Relaxed point defects in AgSbTe (Pnma)

Each is one defect in a periodic cell, named by the atoms that it adds and removes. Nearby atoms may have rearranged, and its site needn't be the most stable one. Unless it was free, the lattice is the bulk crystal's, which may come from another functional.

Te in place of one Ag atom (Ag15Sb16Te17, charge +1), loosely relaxed in r2SCAN+rVV10:
48
Lattice="0 9.0687 -6.4815 0 -9.0687 -6.4815 -13.3149 0 0" pbc="T T T"
Sb -6.361 1.134 -12.01
Te -2.046 1.139 -11.862
Te -8.799 1.143 -10.62
Sb -12.928 1.128 -10.462
Ag -4.281 1.123 -10.231
Ag -4.456 -3.424 -10.138
Ag -8.964 -1.169 -9.146
Ag -8.963 3.457 -9.148
Sb -0.344 -5.656 -8.839
Te -4.413 -5.71 -8.654
Te -4.456 -1.128 -8.667
Sb -0.315 -1.128 -8.71
Te -4.438 3.376 -8.659
Sb -0.315 3.387 -8.714
Te -11.04 -5.337 -7.865
Te -11.134 -1.163 -7.469
Te -11.134 3.422 -7.47
Sb -6.869 -5.678 -7.36
Sb -6.909 -1.138 -7.367
Sb -6.903 3.397 -7.378
Ag -2.272 -5.674 -6.911
Ag -2.347 -1.156 -6.915
Ag -2.332 3.447 -6.895
Ag -2.264 7.963 -6.919
Te -10.535 -7.943 -6.683
Ag -11.083 1.127 -5.974
Ag -11.146 -3.415 -5.895
Ag -11.16 5.66 -5.891
Sb -6.387 -3.411 -5.578
Sb -6.425 1.134 -5.579
Sb -6.385 5.676 -5.589
Te -2.33 -3.415 -5.393
Te -2.275 1.137 -5.435
Te -2.32 5.708 -5.389
Te -8.874 5.753 -4.362
Te -8.875 -3.458 -4.348
Te -8.89 1.148 -4.301
Sb -13.126 1.132 -4.162
Sb -13.181 -3.461 -4.12
Sb -13.178 5.716 -4.101
Ag -4.43 1.118 -3.741
Ag -4.457 -3.404 -3.648
Ag -8.696 -1.169 -2.887
Ag -8.682 3.475 -2.895
Sb -0.345 -1.155 -2.374
Te -4.414 -1.111 -2.167
Te -11.05 -1.468 -1.374
Sb -6.872 -1.123 -0.877

Te in place of one Ag atom (Ag15Sb16Te17, charge -1), relaxed in r2SCAN+rVV10:
48
Lattice="0 9.0687 -6.4815 0 -9.0687 -6.4815 -13.3149 0 0" pbc="T T T"
Sb -6.32 1.137 -12.03
Te -2.03 1.084 -11.918
Sb -12.821 0.953 -10.683
Te -8.591 0.962 -10.399
Ag -4.228 1.04 -10.211
Ag -4.368 -3.615 -10.114
Ag -8.894 3.438 -9.198
Ag -8.999 -1.465 -9.052
Sb -0.213 3.212 -8.913
Sb -0.255 -1.213 -8.829
Te -4.45 -1.241 -8.692
Te -4.435 3.329 -8.685
Te -4.667 -5.754 -8.466
Te -11.047 -5.006 -8.351
Te -11.114 3.44 -7.54
Te -11.163 -1.141 -7.41
Sb -6.892 -1.223 -7.349
Sb -6.875 3.4 -7.342
Sb -7.411 -5.781 -7.205
Ag -2.207 3.366 -7.056
Ag -2.337 -5.737 -7.001
Ag -2.279 -1.195 -6.991
Ag -2.321 7.893 -6.965
Ag -11.213 5.818 -6.163
Te -10.143 -6.5 -5.973
Ag -11.141 1.201 -5.968
Ag -10.947 -3.502 -5.873
Sb -6.408 1.071 -5.566
Sb -6.29 5.71 -5.592
Sb -6.518 -3.48 -5.505
Te -2.308 1.103 -5.486
Te -2.295 5.608 -5.467
Te -2.262 -3.467 -5.437
Te -8.875 5.733 -4.569
Te -8.915 0.998 -4.345
Sb -13.089 -3.549 -4.186
Sb -13.178 1.002 -4.164
Sb -13.125 5.554 -4.164
Te -8.862 -3.208 -4.044
Ag -4.431 -3.461 -3.733
Ag -4.406 1.204 -3.693
Ag -8.622 3.408 -3.188
Sb -0.324 -1.291 -2.382
Ag -9.11 -0.988 -2.395
Sb -0.359 3.286 -2.401
Te -4.435 -1.147 -2.249
Sb -6.856 -1.117 -0.879
Te -11.373 -0.795 -0.867

Te in place of one Ag atom (Ag15Sb16Te17, charge -3), loosely relaxed in r2SCAN+rVV10:
48
Lattice="0 9.0687 -6.4815 0 -9.0687 -6.4815 -13.3149 0 0" pbc="T T T"
Te -2.28 1.032 -11.632
Sb -12.909 0.989 -10.73
Ag -4.271 -3.724 -10.27
Te -7.613 0.885 -10.155
Ag -4.636 0.909 -9.882
Ag -8.863 3.304 -9.518
Ag -8.906 -1.399 -9.195
Sb -0.106 -1.251 -8.896
Sb -0.192 3.21 -8.878
Te -4.421 3.346 -8.574
Te -4.751 -5.742 -8.495
Te -4.448 -1.485 -8.548
Te -11.656 -5.005 -8.235
Te -11.006 3.328 -7.634
Te -11 -1.185 -7.451
Sb -6.953 3.466 -7.383
Sb -6.917 -1.298 -7.26
Sb -7.786 -5.704 -7.12
Ag -2.133 -1.346 -7.091
Ag -2.162 3.473 -6.954
Ag -2.396 8.065 -7.026
Ag -2.444 -5.943 -6.929
Ag -11.233 5.723 -6.308
Ag -11.086 1.136 -5.964
Sb -5.951 -7.672 -5.924
Ag -10.806 -3.471 -5.815
Te -2.298 1.005 -5.658
Te -10.101 -6.293 -5.607
Sb -6.444 1.118 -5.572
Sb -6.305 5.741 -5.608
Te -2.16 -3.581 -5.467
Sb -6.545 -3.536 -5.462
Te -2.18 5.79 -5.509
Te -8.93 5.778 -4.668
Te -8.916 1.16 -4.265
Sb -13.203 0.932 -4.242
Sb -13.026 -3.553 -4.141
Sb -12.922 5.443 -4.107
Te -8.754 -3.071 -3.853
Ag -4.366 -3.556 -3.796
Ag -4.334 1.289 -3.787
Ag -9.171 3.599 -3.032
Sb -0.877 3.129 -2.744
Sb -0.342 -1.28 -2.383
Te -4.423 -1.156 -2.415
Ag -9.052 -0.79 -2.291
Sb -6.746 -1.002 -0.883
Te -11.381 -0.802 -0.85

Te in place of one Ag atom (Ag15Sb16Te17, charge -2, atomic moments summing to 0.6 μB), loosely relaxed in r2SCAN+rVV10:
48
Lattice="0 9.0687 -6.4815 0 -9.0687 -6.4815 -13.3149 0 0" pbc="T T T"
Te -2.247 1.035 -11.672
Sb -12.904 0.958 -10.718
Ag -4.324 -3.656 -10.232
Te -7.736 0.937 -10.215
Ag -4.61 0.989 -9.936
Ag -8.898 3.342 -9.509
Ag -8.97 -1.34 -9.187
Sb -0.169 -1.257 -8.858
Sb -0.194 3.2 -8.885
Te -4.467 -1.393 -8.6
Te -4.448 3.382 -8.595
Te -4.741 -5.741 -8.522
Te -11.37 -5.048 -8.217
Te -11.019 3.365 -7.628
Te -11.062 -1.163 -7.444
Sb -6.966 3.467 -7.383
Sb -6.938 -1.272 -7.299
Sb -7.675 -5.717 -7.163
Ag -2.21 -1.281 -7.04
Ag -2.178 3.419 -6.999
Ag -2.376 7.986 -6.956
Ag -2.471 -5.924 -6.947
Ag -11.21 5.739 -6.253
Ag -11.119 1.168 -5.983
Sb -5.981 -7.725 -5.943
Ag -10.865 -3.458 -5.795
Te -10.047 -6.385 -5.647
Te -2.304 1.046 -5.575
Sb -6.449 1.111 -5.593
Sb -6.314 5.747 -5.62
Te -2.186 -3.565 -5.494
Sb -6.538 -3.512 -5.489
Te -2.192 5.683 -5.468
Te -8.914 5.792 -4.619
Te -8.927 1.093 -4.306
Sb -13.191 0.951 -4.211
Sb -13.068 -3.552 -4.147
Sb -12.971 5.449 -4.098
Te -8.787 -3.083 -3.923
Ag -4.376 -3.535 -3.822
Ag -4.39 1.222 -3.753
Ag -8.964 3.527 -3.127
Sb -0.63 3.158 -2.53
Sb -0.348 -1.28 -2.361
Te -4.393 -1.188 -2.37
Ag -9.097 -0.836 -2.313
Sb -6.775 -1.045 -0.93
Te -11.389 -0.801 -0.831

Te in place of one Sb atom (Ag16Sb15Te17, charge -3), loosely relaxed in r2SCAN+rVV10:
48
Lattice="0 9.0687 -6.4815 0 -9.0687 -6.4815 -13.3149 0 0" pbc="T T T"
Te -1.813 1.207 -11.73
Te -8.76 1.131 -11.063
Ag -4.383 -3.336 -10.338
Ag -4.132 1.249 -10.299
Te -11.842 0.567 -9.962
Sb -0.245 3.064 -9.311
Ag -9.171 -0.915 -9.173
Ag -9.053 3.138 -9.157
Te -4.401 -5.606 -8.757
Sb -0.332 -5.63 -8.773
Sb -0.1 -1.291 -8.655
Te -4.461 -1.053 -8.744
Te -4.337 3.407 -8.558
Te -11.167 -5.669 -7.465
Te -11.268 3.471 -7.534
Sb -6.857 -5.656 -7.429
Sb -6.953 -1.093 -7.448
Sb -6.925 3.417 -7.445
Ag -1.889 3.452 -7.181
Te -11.054 -1.442 -7.09
Ag -2.297 -1.007 -6.983
Ag -2.366 -5.775 -6.876
Ag -2.336 8.151 -6.856
Ag -11.527 -8.002 -6.106
Ag -11.085 1.142 -6.067
Ag -11.104 5.718 -5.994
Sb -6.189 -7.862 -5.641
Sb -6.412 -3.402 -5.581
Sb -6.417 1.173 -5.621
Sb -6.515 5.699 -5.576
Ag -11.151 -3.669 -5.517
Te -2.218 -3.343 -5.516
Te -2.176 5.692 -5.51
Te -2.175 1.269 -5.434
Te -8.892 1.186 -4.318
Te -8.969 5.776 -4.224
Te -8.787 -3.526 -4.133
Sb -13.04 1.219 -4.088
Sb -13.082 5.638 -4.095
Sb -13.261 -3.385 -3.88
Ag -4.356 -3.484 -3.767
Ag -4.39 1.125 -3.763
Ag -8.888 -1.114 -2.798
Ag -8.98 3.457 -2.704
Sb -0.365 -0.96 -2.336
Te -4.399 -1.163 -2.225
Te -11.144 -1.153 -1.184
Sb -6.871 -1.055 -0.919

Te in place of one Sb atom (Ag16Sb15Te17, charge -2, atomic moments summing to 0.5 μB), relaxed in r2SCAN+rVV10:
48
Lattice="0 9.0687 -6.4815 0 -9.0687 -6.4815 -13.3149 0 0" pbc="T T T"
Sb -6.236 1.161 -12.046
Te -1.799 1.18 -11.93
Te -8.865 1.112 -11.1
Ag -4.053 1.155 -10.358
Ag -4.386 -3.365 -10.296
Te -11.948 0.898 -9.814
Ag -9.015 -0.921 -9.22
Ag -8.986 3.143 -9.225
Sb -0.189 3.327 -8.956
Sb -0.313 -5.594 -8.832
Te -4.45 -5.623 -8.736
Sb -0.073 -1.234 -8.714
Te -4.395 -1.091 -8.726
Te -4.364 3.358 -8.661
Te -11.192 -5.826 -7.475
Sb -6.884 -5.705 -7.379
Sb -6.885 -1.092 -7.449
Sb -6.887 3.371 -7.45
Te -11.095 3.534 -7.438
Te -10.974 -1.388 -7.248
Ag -2.35 -5.713 -6.952
Ag -2.226 -1.083 -7.001
Ag -2.115 3.454 -7.021
Ag -2.357 8.081 -6.961
Ag -12.25 -7.963 -6.017
Ag -11.072 1.128 -6.023
Ag -10.989 5.832 -5.957
Ag -11 -3.688 -5.764
Sb -6.422 -3.399 -5.591
Sb -6.385 1.143 -5.6
Sb -6.458 5.669 -5.59
Te -2.2 -3.378 -5.475
Te -2.19 5.729 -5.475
Te -2.203 1.184 -5.438
Te -8.865 1.144 -4.312
Sb -13.038 5.684 -4.154
Te -8.873 5.721 -4.183
Te -8.798 -3.476 -4.131
Sb -13.098 -3.395 -4.063
Sb -13.065 1.185 -4.109
Ag -4.381 -3.476 -3.786
Ag -4.38 1.115 -3.723
Ag -8.963 -1.097 -2.696
Ag -8.981 3.389 -2.676
Sb -0.335 -1.098 -2.383
Te -4.465 -1.195 -2.241
Te -11.196 -1.001 -1.051
Sb -6.894 -1.069 -0.878

One interstitial Ag atom (Ag33Sb32Te32, charge +1), relaxed in r2SCAN+rVV10:
97
Lattice="0 9.0687 12.963 0 9.0687 -12.963 -13.3149 9.0687 0" pbc="T T T"
Te -2.174 10.186 -11.913
Te -8.823 14.734 -10.796
Sb -13.023 19.279 -10.614
Ag -4.343 10.216 -10.203
Ag -8.977 16.978 -9.239
Sb -0.301 7.943 -8.847
Te -4.501 12.472 -8.665
Te -11.158 16.981 -7.542
Sb -6.975 12.472 -7.384
Sb -6.957 16.996 -7.367
Ag -2.322 7.953 -6.981
Ag -2.329 12.475 -6.953
Ag -11.009 14.709 -6.014
Ag -10.979 19.253 -6.032
Sb -6.35 10.222 -5.607
Sb -6.353 14.719 -5.608
Te -2.164 5.695 -5.434
Te -2.178 10.207 -5.422
Te -2.18 14.744 -5.422
Te -8.82 10.155 -4.316
Te -8.825 14.773 -4.321
Te -8.814 19.277 -4.316
Sb -13.005 19.239 -4.166
Sb -13.005 23.835 -4.17
Sb -13.018 14.723 -4.129
Ag -4.334 5.66 -3.724
Ag -4.348 10.253 -3.706
Ag -4.351 14.696 -3.708
Ag -9.105 12.465 -2.899
Ag -9.003 17.026 -2.771
Ag -8.963 21.53 -2.773
Sb -0.338 3.399 -2.358
Sb -0.293 7.924 -2.37
Sb -0.24 12.468 -2.441
Te -4.526 7.948 -2.226
Te -4.529 17.004 -2.231
Te -4.535 12.475 -2.099
Te -11.177 12.47 -1.075
Te -11.134 21.541 -1.074
Sb -7.108 12.472 -0.964
Te -11.157 16.992 -1.048
Sb -6.974 7.894 -0.911
Sb -6.972 17.049 -0.911
Sb -6.955 21.539 -0.9
Ag -2.351 7.906 -0.54
Ag -2.151 12.469 -0.543
Ag -2.356 17.037 -0.546
Ag -2.331 3.399 -0.449
Ag -11.005 10.217 0.476
Ag -11.003 14.721 0.48
Ag -10.998 19.276 0.458
Ag -10.997 23.805 0.46
Sb -6.451 10.22 0.834
Sb -6.447 14.717 0.832
Sb -6.354 5.653 0.876
Sb -6.353 19.284 0.877
Te -2.17 5.683 1.048
Te -2.163 10.169 1.028
Te -2.158 14.774 1.022
Ag -4.392 12.468 1.141
Te -8.865 10.195 2.217
Te -8.858 14.73 2.22
Te -8.823 19.264 2.167
Sb -13.009 19.263 2.347
Sb -13.008 23.815 2.348
Sb -13.022 14.732 2.353
Ag -4.397 14.771 2.747
Ag -4.34 5.654 2.753
Ag -4.405 10.169 2.753
Ag -9.001 12.46 3.741
Ag -8.978 17.018 3.723
Ag -8.978 21.533 3.687
Sb -0.321 3.4 4.121
Sb -0.302 7.929 4.118
Sb -0.308 12.468 4.101
Te -4.501 7.927 4.276
Te -4.459 12.471 4.332
Te -4.501 17.01 4.277
Te -11.178 12.465 5.434
Te -11.157 17.023 5.42
Te -11.154 21.533 5.39
Sb -6.96 12.473 5.585
Sb -6.957 17.017 5.597
Ag -2.326 7.927 5.983
Ag -2.253 12.477 6.043
Ag -10.978 14.75 6.927
Ag -11.004 19.29 6.956
Sb -6.348 10.202 7.352
Sb -6.349 14.738 7.354
Te -2.164 10.187 7.527
Te -8.817 14.716 8.646
Sb -13.018 19.284 8.834
Ag -4.333 10.224 9.235
Ag -9.007 16.964 10.19
Sb -0.297 7.941 10.589
Te -4.485 12.474 10.78
Te -11.161 17.014 11.911

One Ag vacancy (Ag31Sb32Te32, charge -1), relaxed in r2SCAN+rVV10:
95
Lattice="0 9.0687 12.963 0 9.0687 -12.963 -13.3149 9.0687 0" pbc="T T T"
Te -2.074 10.206 -11.913
Te -8.822 14.777 -10.787
Sb -12.828 19.266 -10.749
Ag -4.269 10.217 -10.206
Ag -8.994 17.171 -9.383
Sb -0.241 7.988 -8.928
Te -4.495 12.472 -8.647
Te -11.107 17.001 -7.578
Sb -6.979 12.465 -7.363
Sb -7.027 17.018 -7.403
Ag -2.245 7.964 -7.028
Ag -2.246 12.456 -7.018
Ag -10.975 19.272 -6.05
Ag -10.966 14.739 -6.039
Sb -6.404 10.199 -5.553
Sb -6.421 14.746 -5.595
Te -2.128 5.708 -5.45
Te -2.141 10.206 -5.434
Te -2.128 14.713 -5.446
Te -8.844 19.267 -4.271
Te -8.841 10.195 -4.184
Te -8.862 14.658 -4.232
Sb -12.982 14.738 -4.127
Sb -12.986 19.27 -4.135
Sb -12.982 23.811 -4.121
Ag -4.331 5.652 -3.789
Ag -4.331 14.756 -3.782
Ag -4.316 10.201 -3.723
Ag -9.029 16.975 -2.769
Ag -9.025 21.562 -2.772
Ag -9.182 12.448 -2.568
Sb -0.282 7.932 -2.357
Sb -0.282 12.47 -2.358
Sb -0.309 3.409 -2.338
Te -4.501 7.909 -2.232
Te -4.5 12.493 -2.231
Te -4.524 17.009 -2.22
Te -11.156 16.969 -0.996
Te -11.152 21.566 -0.999
Sb -6.949 7.942 -0.89
Sb -6.949 12.462 -0.896
Sb -6.975 17.005 -0.888
Sb -6.972 21.547 -0.893
Te -11.304 12.152 -0.844
Ag -2.378 3.398 -0.484
Ag -2.343 7.931 -0.498
Ag -2.34 12.476 -0.498
Ag -2.389 17.013 -0.48
Ag -10.939 14.572 0.329
Ag -10.93 23.964 0.329
Ag -10.965 19.27 0.502
Sb -6.352 5.673 0.885
Sb -6.416 10.202 0.913
Sb -6.356 14.727 0.878
Sb -6.327 19.274 0.87
Te -2.148 5.671 1.05
Te -2.205 10.204 1.045
Te -2.148 14.739 1.049
Te -9.042 10.192 1.826
Te -8.823 14.665 2.173
Te -8.779 19.259 2.211
Sb -12.962 14.715 2.307
Sb -13.043 19.267 2.346
Sb -12.96 23.817 2.303
Ag -4.32 5.672 2.77
Ag -4.367 10.212 2.786
Ag -4.324 14.748 2.764
Ag -9.005 12.272 3.588
Ag -9 16.943 3.681
Ag -9.004 21.566 3.692
Sb -0.245 3.333 4.036
Sb -0.299 7.902 4.103
Sb -0.3 12.491 4.101
Te -4.525 7.933 4.317
Te -4.527 12.489 4.316
Te -4.494 17.018 4.306
Te -11.114 12.473 5.392
Te -11.153 17.024 5.428
Te -11.157 21.508 5.433
Sb -7.028 12.456 5.559
Sb -6.976 17.011 5.592
Ag -2.319 7.92 6.002
Ag -2.322 12.502 5.999
Ag -10.965 14.736 6.931
Ag -10.973 19.266 7.028
Sb -6.4 10.201 7.344
Sb -6.418 14.725 7.359
Te -2.176 10.211 7.501
Te -8.855 14.81 8.727
Sb -13.051 19.268 8.857
Ag -4.349 10.208 9.203
Ag -9.175 17.011 10.402
Sb -0.314 7.925 10.635
Te -4.519 12.474 10.742
Te -11.301 17.316 12.12
